Relaxed structures from a DFT study of Cu on Ge's site at the 30° Shockley partial in Ge (Fd-3m)

They can include metastable forms and reference structures, such as a clean host or a free molecule. Learned potentials proposed many of the starting structures, and made any amorphous part.

The defect in the perfect supercell (CuGe575, net moment 1 μB), relaxed in r2SCAN:
576
Lattice="20.8635 -19.6703 0 20.8635 19.6703 0 0 0 16.0607" pbc="T T T"
Ge 20.863 -17.213 -0.001
Ge 23.181 -16.394 0
Ge 16.228 -13.934 -0.001
Ge 23.181 -13.935 0.002
Ge 18.546 -13.114 0
Ge 25.499 -13.117 0.002
Ge 11.591 -10.656 -0.002
Ge 18.546 -10.654 0
Ge 25.498 -10.659 0.005
Ge 13.909 -9.836 -0.001
Ge 20.865 -9.834 0.002
Ge 27.816 -9.839 0.004
Ge 13.911 -7.376 -0.001
Ge 20.867 -7.375 0.001
Ge 27.827 -7.382 0.009
Ge 9.271 -6.558 -0.001
Ge 16.228 -6.556 0
Ge 23.187 -6.557 0.002
Ge 9.273 -4.098 -0.001
Ge 16.229 -4.096 0
Ge 23.189 -4.099 0.002
Ge 11.591 -3.278 0
Ge 18.547 -3.276 0.001
Ge 25.509 -3.284 0
Ge 4.635 -0.822 -0.001
Ge 11.591 -0.818 0.001
Ge 18.547 -0.816 0
Ge 25.506 -0.824 0
Ge 6.953 -0.002 0
Ge 13.909 0.003 0.001
Ge 20.865 0.002 0
Ge 6.954 2.457 0.001
Ge 13.908 2.464 0.001
Ge 20.863 2.461 -0.001
Ge 27.82 2.451 -0.001
Ge 9.271 3.277 0.003
Ge 16.223 3.29 -0.001
Ge 23.182 3.279 -0.001
Ge 9.271 5.736 0.004
Ge 11.587 6.56 0.006
Ge 18.538 6.567 -0.002
Ge 13.889 9.895 0.008
Ge 19.704 -16.393 2.007
Ge 19.704 -13.934 2.008
Ge 26.659 -13.935 2.01
Ge 15.069 -13.115 2.006
Ge 22.022 -13.114 2.009
Ge 15.069 -10.655 2.007
Ge 22.022 -10.656 2.01
Ge 28.98 -10.655 2.012
Ge 10.431 -9.837 2.006
Ge 17.387 -9.834 2.008
Ge 24.34 -9.836 2.012
Ge 31.296 -9.829 2.007
Ge 10.433 -7.377 2.006
Ge 17.388 -7.375 2.008
Ge 24.341 -7.378 2.012
Ge 31.295 -7.367 2.017
Ge 12.75 -6.557 2.007
Ge 19.707 -6.555 2.009
Ge 26.66 -6.562 2.012
Ge 33.627 -6.577 2.03
Ge 5.794 -4.1 2.006
Ge 12.752 -4.097 2.007
Ge 19.708 -4.096 2.009
Ge 26.671 -4.104 2.007
Ge 33.605 -4.113 2
Ge 8.113 -3.28 2.007
Ge 15.069 -3.276 2.008
Ge 22.027 -3.278 2.008
Ge 28.994 -3.293 1.997
Ge 35.924 -3.288 1.995
Ge 1.158 -0.821 2.006
Ge 8.113 -0.821 2.008
Ge 15.069 -0.816 2.008
Ge 22.026 -0.819 2.008
Ge 28.985 -0.832 2.004
Ge 35.932 -0.828 2.003
Ge 3.476 -0.002 2.007
Ge 10.431 -0.001 2.009
Ge 17.386 0.005 2.007
Ge 24.345 -0.002 2.006
Ge 31.304 -0.016 1.997
Ge 38.247 -0.003 2.004
Ge 31.3 2.449 2.001
Ge 3.477 2.457 2.008
Ge 10.431 2.459 2.01
Ge 17.384 2.466 2.006
Ge 24.342 2.457 2.007
Ge 38.25 2.456 2.006
Ge 5.794 3.277 2.009
Ge 12.748 3.279 2.01
Ge 19.703 3.283 2.007
Ge 26.661 3.275 2.006
Ge 33.615 3.274 2.005
Ge 12.747 5.739 2.011
Ge 19.699 5.742 2.004
Ge 26.658 5.734 2.006
Ge 33.614 5.735 2.006
Ge 8.112 6.557 2.011
Ge 15.061 6.566 2.007
Ge 22.019 6.559 2.006
Ge 28.976 6.553 2.005
Ge 15.051 9.028 2.003
Ge 22.016 9.018 2.002
Ge 28.976 9.013 2.005
Ge 17.37 9.845 2.003
Ge 24.335 9.834 2.005
Ge 17.359 12.304 1.988
Ge 24.335 12.293 2.002
Ge 19.687 13.115 1.998
Ge 26.655 13.111 2.005
Ge 19.7 15.572 2.002
Ge 22.019 16.39 2.005
Ge 20.863 -17.213 4.014
Ge 23.181 -16.393 4.015
Ge 16.228 -13.934 4.014
Ge 23.182 -13.934 4.016
Ge 18.545 -13.113 4.015
Ge 25.499 -13.114 4.017
Ge 11.591 -10.656 4.014
Ge 18.546 -10.654 4.016
Ge 25.501 -10.656 4.019
Ge 13.909 -9.835 4.014
Ge 20.863 -9.834 4.018
Ge 27.818 -9.836 4.018
Ge 13.91 -7.375 4.015
Ge 20.864 -7.376 4.018
Ge 27.816 -7.377 4.022
Ge 9.272 -6.559 4.013
Ge 16.229 -6.555 4.016
Ge 23.182 -6.556 4.019
Ge 30.134 -6.562 4.023
Ge 9.273 -4.1 4.014
Ge 16.23 -4.095 4.016
Ge 23.188 -4.099 4.016
Ge 30.14 -4.103 4.016
Ge 37.085 -4.098 4.006
Ge 4.635 -3.28 4.013
Ge 11.591 -3.279 4.015
Ge 18.548 -3.275 4.016
Ge 25.508 -3.282 4.014
Ge 32.458 -3.281 4.008
Ge 4.636 -0.822 4.014
Ge 11.591 -0.82 4.016
Ge 18.547 -0.815 4.016
Ge 25.505 -0.823 4.015
Ge 32.455 -0.823 4.011
Ge 39.408 -0.822 4.011
Ge -0.002 -0.001 4.013
Ge 6.954 -0.001 4.016
Ge 13.909 0.001 4.016
Ge 20.866 0.002 4.016
Ge 27.824 -0.007 4.011
Ge 34.773 -0.004 4.009
Ge 6.955 2.458 4.016
Ge 13.909 2.461 4.018
Ge 20.863 2.461 4.015
Ge 27.821 2.452 4.013
Ge 34.774 2.455 4.013
Ge 9.272 3.279 4.018
Ge 16.226 3.282 4.015
Ge 23.182 3.278 4.015
Ge 30.139 3.271 4.01
Ge 37.091 3.277 4.013
Ge 9.273 5.738 4.018
Ge 16.224 5.742 4.015
Ge 23.179 5.737 4.013
Ge 30.138 5.733 4.011
Ge 11.589 6.56 4.018
Ge 18.54 6.563 4.013
Ge 25.498 6.554 4.014
Ge 32.455 6.555 4.013
Ge 11.587 9.019 4.017
Ge 18.536 9.022 4.01
Ge 25.497 9.013 4.012
Ge 13.906 9.837 4.02
Ge 20.856 9.838 4.011
Ge 27.816 9.832 4.013
Ge 13.905 12.294 4.034
Ge 20.856 12.295 4.006
Ge 27.817 12.291 4.011
Ge 16.221 13.113 4.009
Ge 23.177 13.113 4.009
Ge 23.179 15.571 4.012
Ge 18.541 16.39 4.01
Ge 19.704 -16.392 6.021
Ge 19.705 -13.934 6.022
Ge 26.66 -13.933 6.025
Ge 15.068 -13.113 6.021
Ge 22.023 -13.114 6.024
Ge 15.069 -10.654 6.022
Ge 22.024 -10.655 6.024
Ge 28.978 -10.653 6.027
Ge 10.431 -9.837 6.021
Ge 17.387 -9.833 6.023
Ge 24.342 -9.836 6.026
Ge 10.431 -7.377 6.022
Ge 17.388 -7.375 6.025
Ge 24.342 -7.377 6.027
Ge 31.294 -7.374 6.031
Ge 12.749 -6.557 6.022
Ge 19.706 -6.554 6.026
Ge 26.659 -6.558 6.029
Ge 33.612 -6.556 6.021
Ge 5.796 -4.1 6.02
Ge 12.751 -4.097 6.023
Ge 19.709 -4.095 6.024
Ge 26.664 -4.1 6.025
Ge 33.611 -4.098 6.017
Ge 8.113 -3.28 6.021
Ge 15.069 -3.277 6.024
Ge 22.029 -3.278 6.025
Ge 28.982 -3.283 6.024
Ge 35.931 -3.281 6.017
Ge 1.159 -0.82 6.02
Ge 8.114 -0.821 6.023
Ge 15.069 -0.817 6.024
Ge 22.026 -0.819 6.024
Ge 28.981 -0.824 6.022
Ge 35.931 -0.822 6.018
Ge 3.477 -0.001 6.022
Ge 10.431 0 6.023
Ge 17.387 0.004 6.024
Ge 24.346 -0.003 6.024
Ge 31.297 -0.001 6.018
Ge 38.249 -0.002 6.019
Ge 3.478 2.458 6.022
Ge 10.432 2.459 6.025
Ge 17.385 2.464 6.025
Ge 24.342 2.456 6.023
Ge 31.297 2.457 6.02
Ge 38.25 2.457 6.02
Ge 5.795 3.278 6.024
Ge 12.749 3.281 6.025
Ge 19.703 3.282 6.023
Ge 26.662 3.273 6.022
Ge 33.615 3.277 6.019
Ge 12.747 5.74 6.026
Ge 19.701 5.742 6.022
Ge 26.659 5.733 6.022
Ge 33.614 5.736 6.021
Ge 8.114 6.558 6.026
Ge 15.066 6.558 6.025
Ge 22.02 6.558 6.021
Ge 28.977 6.551 6.02
Ge 15.064 9.014 6.027
Ge 22.017 9.017 6.02
Ge 28.977 9.012 6.021
Ge 10.433 9.837 6.028
Ge 17.38 9.84 6.021
Ge 24.337 9.834 6.02
Ge 17.388 12.299 6.015
Ge 24.339 12.292 6.017
Ge 19.704 13.115 6.017
Ge 26.657 13.111 6.019
Ge 19.702 15.574 6.018
Ge 22.021 16.392 6.02
Ge 20.865 -17.212 8.029
Ge 23.182 -16.392 8.03
Ge 16.228 -13.933 8.028
Ge 23.183 -13.933 8.031
Ge 18.546 -13.112 8.03
Ge 25.501 -13.113 8.032
Ge 11.591 -10.655 8.03
Ge 18.546 -10.654 8.031
Ge 25.503 -10.655 8.033
Ge 13.909 -9.835 8.03
Ge 20.865 -9.834 8.032
Ge 27.821 -9.835 8.036
Ge 13.91 -7.375 8.031
Ge 20.867 -7.375 8.034
Ge 27.822 -7.376 8.037
Ge 9.271 -6.559 8.03
Ge 16.227 -6.555 8.032
Ge 23.187 -6.556 8.036
Ge 30.141 -6.561 8.043
Ge 9.273 -4.099 8.03
Ge 16.229 -4.095 8.031
Ge 23.188 -4.098 8.034
Ge 30.142 -4.101 8.033
Ge 37.088 -4.096 8.027
Ge 4.637 -3.279 8.028
Ge 11.59 -3.279 8.03
Ge 18.547 -3.275 8.032
Ge 25.509 -3.282 8.036
Ge 32.459 -3.277 8.025
Ge 4.638 -0.821 8.029
Ge 11.591 -0.819 8.031
Ge 18.547 -0.816 8.032
Ge 25.505 -0.823 8.033
Ge 32.456 -0.82 8.025
Ge 39.409 -0.82 8.027
Ge 0 0 8.028
Ge 6.955 0 8.03
Ge 13.909 0.002 8.032
Ge 20.866 0.002 8.032
Ge 27.824 -0.007 8.034
Ge 34.774 -0.002 8.027
Ge 6.956 2.459 8.031
Ge 13.908 2.463 8.033
Ge 20.863 2.461 8.031
Ge 27.821 2.453 8.031
Ge 34.774 2.457 8.027
Ge 9.273 3.281 8.032
Ge 16.225 3.284 8.034
Ge 23.182 3.278 8.03
Ge 30.138 3.273 8.029
Ge 37.091 3.279 8.028
Ge 9.274 5.74 8.034
Ge 16.223 5.745 8.036
Ge 23.179 5.737 8.03
Ge 30.137 5.734 8.03
Ge 11.59 6.563 8.034
Ge 18.541 6.563 8.031
Ge 25.498 6.554 8.029
Ge 32.454 6.556 8.028
Ge 11.589 9.022 8.038
Ge 18.538 9.021 8.031
Ge 25.497 9.014 8.029
Ge 13.908 9.841 8.032
Ge 20.857 9.838 8.028
Ge 27.816 9.831 8.029
Ge 13.909 12.298 8.008
Ge 20.865 12.296 8.024
Ge 27.816 12.291 8.028
Ge 16.226 13.114 8.021
Ge 23.182 13.114 8.025
Ge 23.182 15.572 8.026
Ge 18.543 16.391 8.026
Ge 19.706 -16.391 10.036
Ge 19.706 -13.932 10.037
Ge 26.661 -13.933 10.039
Ge 15.069 -13.113 10.036
Ge 22.024 -13.113 10.038
Ge 15.069 -10.654 10.037
Ge 22.024 -10.654 10.039
Ge 28.984 -10.651 10.043
Ge 10.43 -9.837 10.037
Ge 17.387 -9.834 10.038
Ge 24.344 -9.835 10.041
Ge 31.3 -9.825 10.049
Ge 10.431 -7.377 10.038
Ge 17.388 -7.375 10.039
Ge 24.35 -7.378 10.045
Ge 12.749 -6.557 10.038
Ge 19.707 -6.555 10.041
Ge 33.641 -6.569 10.014
Ge 5.795 -4.1 10.036
Ge 12.751 -4.097 10.038
Ge 19.708 -4.096 10.04
Ge 26.673 -4.103 10.044
Ge 33.608 -4.106 10.031
Ge 8.113 -3.28 10.037
Ge 15.068 -3.276 10.039
Ge 22.027 -3.278 10.041
Ge 35.928 -3.284 10.038
Ge 1.161 -0.819 10.035
Ge 8.114 -0.82 10.038
Ge 15.069 -0.816 10.04
Ge 22.026 -0.819 10.04
Ge 28.986 -0.831 10.042
Ge 35.934 -0.824 10.033
Ge 3.478 0 10.036
Ge 10.432 0.001 10.039
Ge 17.386 0.005 10.04
Ge 24.345 -0.002 10.04
Ge 31.303 -0.009 10.038
Ge 38.25 0 10.034
Ge 3.479 2.459 10.037
Ge 10.432 2.461 10.04
Ge 17.385 2.465 10.041
Ge 24.342 2.457 10.039
Ge 31.299 2.454 10.038
Ge 38.252 2.459 10.034
Ge 5.796 3.279 10.039
Ge 12.749 3.283 10.04
Ge 19.703 3.283 10.039
Ge 26.661 3.275 10.039
Ge 33.615 3.277 10.034
Ge 12.748 5.745 10.043
Ge 19.7 5.742 10.04
Ge 26.658 5.734 10.038
Ge 33.614 5.737 10.036
Ge 8.114 6.56 10.041
Ge 15.061 6.574 10.044
Ge 22.019 6.559 10.037
Ge 28.977 6.553 10.037
Ge 22.017 9.018 10.038
Ge 28.976 9.013 10.037
Ge 17.373 9.847 10.037
Ge 24.336 9.835 10.036
Ge 17.382 12.305 10.033
Ge 24.336 12.293 10.037
Ge 19.701 13.116 10.029
Ge 26.655 13.111 10.037
Ge 19.706 15.574 10.032
Ge 22.024 16.393 10.033
Ge 31.31 -7.363 10.052
Ge 26.674 -6.561 10.05
Ge 28.996 -3.292 10.051
Ge 15.05 9.04 10.055
Ge 20.865 -17.21 12.044
Ge 23.183 -16.392 12.045
Ge 16.229 -13.932 12.044
Ge 23.183 -13.933 12.046
Ge 18.547 -13.112 12.045
Ge 25.502 -13.114 12.047
Ge 11.591 -10.656 12.045
Ge 18.547 -10.653 12.046
Ge 25.502 -10.655 12.048
Ge 13.909 -9.836 12.045
Ge 20.866 -9.834 12.047
Ge 13.91 -7.376 12.046
Ge 20.868 -7.375 12.048
Ge 9.271 -6.558 12.045
Ge 16.228 -6.555 12.046
Ge 23.188 -6.557 12.05
Ge 9.273 -4.098 12.045
Ge 16.229 -4.096 12.046
Ge 23.189 -4.098 12.048
Ge 37.094 -4.101 12.045
Ge 4.635 -3.28 12.044
Ge 11.591 -3.278 12.046
Ge 18.547 -3.276 12.047
Ge 4.636 -0.821 12.044
Ge 11.591 -0.817 12.046
Ge 18.547 -0.816 12.047
Ge 25.506 -0.824 12.047
Ge 32.466 -0.836 12.044
Ge 39.412 -0.818 12.041
Ge 0.002 0.001 12.042
Ge 6.955 0 12.045
Ge 13.909 0.003 12.047
Ge 20.865 0.002 12.047
Ge 27.826 -0.008 12.048
Ge 34.777 -0.002 12.041
Ge 6.955 2.459 12.046
Ge 13.908 2.465 12.048
Ge 20.863 2.461 12.046
Ge 27.821 2.452 12.045
Ge 34.776 2.46 12.041
Ge 9.273 3.281 12.047
Ge 16.223 3.29 12.048
Ge 23.182 3.279 12.046
Ge 30.139 3.27 12.045
Ge 37.093 3.279 12.043
Ge 9.274 5.742 12.049
Ge 23.179 5.738 12.045
Ge 30.137 5.732 12.045
Ge 11.59 6.571 12.049
Ge 18.538 6.568 12.046
Ge 25.498 6.555 12.045
Ge 32.455 6.554 12.044
Ge 18.531 9.027 12.048
Ge 25.496 9.014 12.044
Ge 20.852 9.84 12.044
Ge 27.815 9.833 12.044
Ge 20.849 12.299 12.044
Ge 27.816 12.292 12.044
Ge 16.177 13.107 12.021
Ge 23.172 13.113 12.044
Ge 23.179 15.572 12.043
Ge 18.545 16.394 12.037
Ge 27.823 -9.836 12.052
Ge 27.849 -7.378 12.058
Ge 30.191 -6.584 12.101
Ge 30.169 -4.121 12.055
Ge 25.51 -3.283 12.05
Ge 32.493 -3.307 12.073
Ge 16.218 5.753 12.051
Ge 11.594 9.035 12.063
Ge 13.891 9.921 12.051
Ge 13.814 12.409 12.104
Cu 33.628 -6.577 14.045
Ge 33.672 -4.236 14.03
Ge 35.922 -3.268 14.042
Ge 35.943 -0.809 14.046
Ge 38.258 0.006 14.049
Ge 17.338 12.314 14.044
Ge 19.672 13.114 14.048
Ge 19.696 15.572 14.048
Ge 22.017 16.389 14.05
Ge 19.709 -16.388 14.052
Ge 19.707 -13.93 14.053
Ge 26.654 -13.941 14.055
Ge 15.069 -13.115 14.052
Ge 22.026 -13.112 14.054
Ge 15.069 -10.655 14.053
Ge 22.025 -10.653 14.055
Ge 28.968 -10.669 14.06
Ge 10.43 -9.837 14.052
Ge 17.387 -9.835 14.053
Ge 24.345 -9.835 14.056
Ge 31.273 -9.826 14.063
Ge 10.432 -7.377 14.052
Ge 17.388 -7.375 14.054
Ge 24.351 -7.377 14.056
Ge 31.438 -7.376 14.091
Ge 12.749 -6.557 14.053
Ge 19.707 -6.555 14.055
Ge 26.675 -6.563 14.058
Ge 5.794 -4.099 14.051
Ge 12.751 -4.097 14.053
Ge 19.708 -4.096 14.054
Ge 26.675 -4.103 14.056
Ge 8.113 -3.279 14.053
Ge 15.069 -3.276 14.054
Ge 22.027 -3.279 14.055
Ge 28.999 -3.296 14.055
Ge 1.156 -0.822 14.051
Ge 8.114 -0.82 14.053
Ge 15.069 -0.816 14.054
Ge 22.026 -0.82 14.054
Ge 28.987 -0.835 14.053
Ge 3.475 -0.004 14.052
Ge 10.431 0.001 14.054
Ge 17.386 0.005 14.054
Ge 24.345 -0.003 14.054
Ge 31.306 -0.018 14.05
Ge 31.3 2.448 14.051
Ge 3.474 2.454 14.053
Ge 10.431 2.462 14.055
Ge 17.384 2.466 14.054
Ge 24.342 2.457 14.053
Ge 38.255 2.465 14.05
Ge 5.792 3.272 14.054
Ge 12.748 3.285 14.055
Ge 19.703 3.284 14.053
Ge 26.661 3.274 14.052
Ge 33.616 3.273 14.05
Ge 12.746 5.748 14.056
Ge 19.698 5.744 14.053
Ge 26.658 5.734 14.052
Ge 33.615 5.735 14.051
Ge 8.107 6.546 14.057
Ge 15.055 6.588 14.054
Ge 22.018 6.56 14.052
Ge 28.977 6.552 14.052
Ge 22.015 9.019 14.051
Ge 28.976 9.013 14.052
Ge 15.035 9.059 14.054
Ge 24.334 9.835 14.051
Ge 17.363 9.853 14.051
Ge 24.335 12.294 14.05
Ge 26.655 13.112 14.051
Ge 30.158 -6.589 16.039
Ge 37.081 -4.105 16.044
Ge 32.496 -3.328 16.01
Ge 13.77 12.368 16.001
Ge 16.143 13.104 16.049
Ge 30.166 -4.125 16.056
Ge 4.634 -3.281 16.059
Ge 32.467 -0.85 16.05
Ge 39.407 -0.822 16.057
Ge -0.002 -0.002 16.059
Ge 27.826 -0.009 16.058
Ge 34.775 -0.008 16.054
Ge 34.774 2.455 16.058
Ge 30.139 3.27 16.058
Ge 37.092 3.276 16.058
Ge 23.179 5.738 16.059
Ge 30.137 5.732 16.058
Ge 16.218 5.753 16.057
Ge 25.498 6.555 16.059
Ge 32.454 6.553 16.059
Ge 11.59 9.02 16.058
Ge 18.53 9.027 16.054
Ge 25.496 9.014 16.058
Ge 20.851 9.839 16.057
Ge 27.815 9.833 16.059
Ge 20.848 12.298 16.052
Ge 27.817 12.292 16.058
Ge 23.171 13.113 16.056
Ge 23.177 15.571 16.057
Ge 18.537 16.388 16.056
